Relaxed surfaces of Bi5In2O12 (C2/m)

Miller indices refer to the conventional cell with roughly a = 12.5 Å, b = 6.5 Å, c = 7.3 Å, beta = 106.2°. A slab's termination, or an adsorbate's site, needn't be the most stable one. Unless it was free, the lattice is the bulk crystal's, which may come from another functional.

A (11-1) slab (15 Bi, 6 In and 36 O atoms), relaxed in r2SCAN+rVV10:
57
Lattice="6.9419 0 0 2.194 8.355 0 0 0 27.0244" pbc="T T F"
Bi 2.158 4.696 7.235
O 3.545 2.347 7.38
O 6.837 1.63 7.741
In 5.391 3.143 7.704
O 8.505 6.762 7.673
O 4.22 5.195 7.792
O 6.888 4.563 8.013
Bi 6.009 6.763 8.006
O 4.269 8.228 8.59
Bi 2.19 8.343 8.959
O 2.195 3.98 9.25
O 4.841 0.057 9.439
Bi 3.099 1.705 9.375
O 5.039 3.253 9.839
In 3.866 5.072 9.996
O 5.787 6.032 10.026
Bi 7.032 4.063 10.324
O 2.547 6.742 10.302
O 0.675 1.531 10.546
Bi 6.14 7.634 11.847
O 3.655 4.88 12.113
O 3.078 1.854 12.208
O 7.324 5.687 12.223
In 2.348 6.558 12.362
O 5.931 0.131 12.543
Bi 0.87 1.555 12.727
O 3.939 7.877 12.885
O 6.158 3.148 13.062
Bi 3.943 3.279 13.512
O 1.728 3.41 13.962
O 6.141 7.036 14.14
Bi 7.016 5.003 14.297
O 1.955 6.427 14.481
In 5.538 0 14.662
O 0.562 0.871 14.802
O 4.809 4.704 14.817
O 4.231 1.678 14.911
Bi 3.94 7.279 15.177
O 7.211 5.027 16.479
Bi 0.855 2.495 16.7
O 7.533 8.171 16.722
O 2.1 0.526 16.999
In 4.021 1.486 17.028
O 2.847 3.305 17.185
Bi 4.788 4.853 17.65
O 3.046 6.501 17.586
O 5.691 2.578 17.774
Bi 7.89 6.57 18.065
O 5.812 6.685 18.434
O 0.998 1.995 19.011
Bi 4.071 8.15 19.018
O 3.667 1.363 19.233
In 2.496 3.415 19.32
O 7.991 4.928 19.283
O 8.517 8.151 19.352
O 4.341 4.211 19.644
Bi 5.729 1.862 19.789

A (100) slab (10 Bi, 4 In and 24 O atoms), relaxed in r2SCAN+rVV10:
38
Lattice="6.4524 0 0 0 7.1215 0 0 0 24.948" pbc="T T F"
Bi 0 0.395 7.307
O 1.359 2.027 7.457
O 5.093 2.027 7.457
Bi 0 3.998 7.555
O 1.643 5.396 8.167
O 4.81 5.396 8.167
O 0 0.501 9.443
In 1.704 1.933 9.517
In 4.748 1.933 9.517
Bi 3.226 5.492 9.503
O 3.226 0.488 9.551
O 0 3.37 9.616
O 3.226 3.37 9.945
O 1.856 5.677 11.291
O 4.596 5.677 11.291
O 1.301 1.757 11.622
O 5.151 1.757 11.622
Bi 0 7.055 11.787
Bi 0 3.588 11.906
Bi 3.226 1.828 13.042
Bi 3.226 5.483 13.161
O 1.925 3.66 13.326
O 4.527 3.66 13.326
O 1.37 6.861 13.657
O 5.083 6.861 13.657
O 0 2.046 15.003
O 3.226 2.046 15.332
In 1.522 3.484 15.431
In 4.93 3.484 15.431
O 0 4.929 15.397
Bi 0 7.046 15.445
O 3.226 4.916 15.505
O 1.583 0.02 16.781
O 4.869 0.02 16.781
Bi 3.226 1.419 17.393
O 1.867 3.389 17.491
O 4.585 3.389 17.491
Bi 3.226 5.022 17.641

A (31-1) slab (20 Bi, 8 In and 48 O atoms), relaxed in r2SCAN+rVV10:
76
Lattice="8.6383 0 0 2.0555 9.3875 0 0 0 27.2709" pbc="T T F"
O 7.25 1.808 7.111
O 6.078 6.184 7.574
Bi 4.272 7.119 7.655
O 1.955 1.321 7.894
Bi 5.575 2.928 7.864
O 9.076 4.791 7.888
In 8.908 2.61 8
O 3.551 5.213 8.192
Bi 8.676 8.903 8.318
O 4.849 0.987 8.44
O 1.816 7.267 8.977
In 7.312 5.601 9.108
O 7.107 3.428 9.259
Bi 1.878 5.202 9.372
Bi 3.049 1.441 9.633
O 4.433 8.253 9.559
O 7.618 7.652 9.669
O 7.802 0.461 9.77
O 1.558 3.138 9.762
O 4.277 3.153 9.98
O 8.747 5.14 10.685
O 5.805 5.66 10.741
Bi 2.568 8.435 10.769
In 5.998 7.769 11.01
O 1.471 1.016 11.119
O 4.145 0.57 11.195
Bi 8.286 3.009 11.182
O 2.874 5.546 11.239
Bi 4.538 4.332 11.772
O 6.194 3.102 12.398
O 4.586 8.128 12.634
O 7.372 7.777 12.696
Bi 6.195 0.464 12.849
In 2.689 0.891 12.863
O 3.169 3.047 12.872
Bi 9.328 6.383 12.99
O 8.699 3.951 13.192
O 5.193 5.284 13.596
O 9.966 8.529 13.675
O 4.405 0.474 14.079
Bi 5.831 7.429 14.281
O 1.296 1.378 14.399
In 1.776 3.533 14.408
Bi 6.909 3.961 14.422
O 1.935 5.685 14.637
O 7.787 6.035 14.575
O 6.91 1.323 14.873
Bi 8.566 0.093 15.499
O 3.647 8.266 16.032
Bi 4.817 1.416 16.089
O 8.959 3.855 16.076
O 2.994 3.408 16.152
In 9.161 6.043 16.261
Bi 3.953 5.377 16.502
O 9.354 8.153 16.53
O 6.412 8.673 16.586
O 8.826 1.271 17.29
O 2.907 1.287 17.509
O 5.302 3.964 17.501
Bi 1.417 2.984 17.637
O 7.542 6.16 17.602
O 2.088 5.559 17.712
Bi 4.643 8.61 17.899
O 5.997 0.997 18.012
In 7.847 8.211 18.163
O 4.705 6.545 18.294
O 8.255 3.438 18.831
Bi 6.483 4.909 18.952
O 2.97 8.6 19.079
In 4.196 1.815 19.271
Bi 7.529 1.497 19.407
O 2.51 3.104 19.377
O 6.083 9.021 19.383
Bi 2.249 6.693 19.616
O 9.081 7.628 19.697
O 5.853 2.617 20.16
